Relaxed structures: PdCu2

Films of PdCu2 with (001) faces were cut to different thicknesses. Each has the bulk's composition, and bare surfaces. The in-plane lattice was held at the bulk's, and all atoms relaxed.

PdCu2 (I4/mmm), relaxed in r2SCAN (our DFT code):
{"group": "I4/mmm", "cell": {"a": 2.92, "c": 8.881}, "sites": [["Cu", "4e", 0, 0, 0.3241], ["Pd", "2a", 0, 0, 0]]}

PdCu2 (I4/mmm), relaxed in PBEsol (Quantum ESPRESSO):
{"group": "I4/mmm", "cell": {"a": 2.892, "c": 8.902}, "sites": [["Cu", "4e", 0, 0, 0.3242], ["Pd", "2a", 0, 0, 0]]}

The (001) surface of PdCu2 (I4/mmm), 4.5 Å film, relaxed in r2SCAN (our DFT code):
3
Lattice="2.9208 0 0 0 2.9208 0 0 0 16.1304" pbc="T T F"
Cu 0 0 6.583
Pd 1.46 1.46 8.065
Cu 0 0 9.547

The (001) surface of PdCu2 (I4/mmm), 4.5 Å film, relaxed in PBEsol (Quantum ESPRESSO):
3
Lattice="2.8924 0 0 0 2.8924 0 0 0 16.1304" pbc="T T F"
Cu 0 0 6.562
Pd 1.446 1.446 8.065
Cu 0 0 9.568

The (001) surface of PdCu2 (I4/mmm), 8.9 Å film, relaxed in r2SCAN (our DFT code):
6
Lattice="2.9208 0 0 0 2.9208 0 0 0 20.5861" pbc="T T F"
Cu 0 0 6.583
Pd 1.46 1.46 8.064
Cu 0 0 9.63
Cu 1.46 1.46 10.956
Pd 0 0 12.522
Cu 1.46 1.46 14.003

The (001) surface of PdCu2 (I4/mmm), 8.9 Å film, relaxed in PBEsol (Quantum ESPRESSO):
6
Lattice="2.8924 0 0 0 2.8924 0 0 0 20.5861" pbc="T T F"
Cu 0 0 6.545
Pd 1.446 1.446 8.048
Cu 0 0 9.624
Cu 1.446 1.446 10.962
Pd 0 0 12.539
Cu 1.446 1.446 14.042

The (001) surface of PdCu2 (I4/mmm), 13.4 Å film, relaxed in r2SCAN (our DFT code):
9
Lattice="2.9208 0 0 0 2.9208 0 0 0 25.0418" pbc="T T F"
Cu 0 0 6.596
Pd 1.46 1.46 8.083
Cu 0 0 9.637
Cu 1.46 1.46 10.957
Pd 0 0 12.521
Cu 1.46 1.46 14.085
Cu 0 0 15.405
Pd 1.46 1.46 16.959
Cu 0 0 18.446

The (001) surface of PdCu2 (I4/mmm), 13.4 Å film, relaxed in PBEsol (Quantum ESPRESSO):
9
Lattice="2.8924 0 0 0 2.8924 0 0 0 25.0418" pbc="T T F"
Cu 0 0 6.54
Pd 1.446 1.446 8.046
Cu 0 0 9.612
Cu 1.446 1.446 10.945
Pd 0 0 12.521
Cu 1.446 1.446 14.097
Cu 0 0 15.43
Pd 1.446 1.446 16.996
Cu 0 0 18.502

The (001) surface of PdCu2 (I4/mmm), 17.8 Å film, relaxed in r2SCAN (our DFT code):
12
Lattice="2.9208 0 0 0 2.9208 0 0 0 29.4976" pbc="T T F"
Cu 0 0 6.601
Pd 1.46 1.46 8.085
Cu 0 0 9.648
Cu 1.46 1.46 10.966
Pd 0 0 12.533
Cu 1.46 1.46 14.093
Cu 0 0 15.404
Pd 1.46 1.46 16.964
Cu 0 0 18.531
Cu 1.46 1.46 19.85
Pd 0 0 21.412
Cu 1.46 1.46 22.896

The (001) surface of PdCu2 (I4/mmm), 17.8 Å film, relaxed in PBEsol (Quantum ESPRESSO):
12
Lattice="2.8924 0 0 0 2.8924 0 0 0 29.4976" pbc="T T F"
Cu 0 0 6.52
Pd 1.446 1.446 8.029
Cu 0 0 9.602
Cu 1.446 1.446 10.937
Pd 0 0 12.515
Cu 1.446 1.446 14.084
Cu 0 0 15.414
Pd 1.446 1.446 16.982
Cu 0 0 18.561
Cu 1.446 1.446 19.896
Pd 0 0 21.468
Cu 1.446 1.446 22.977
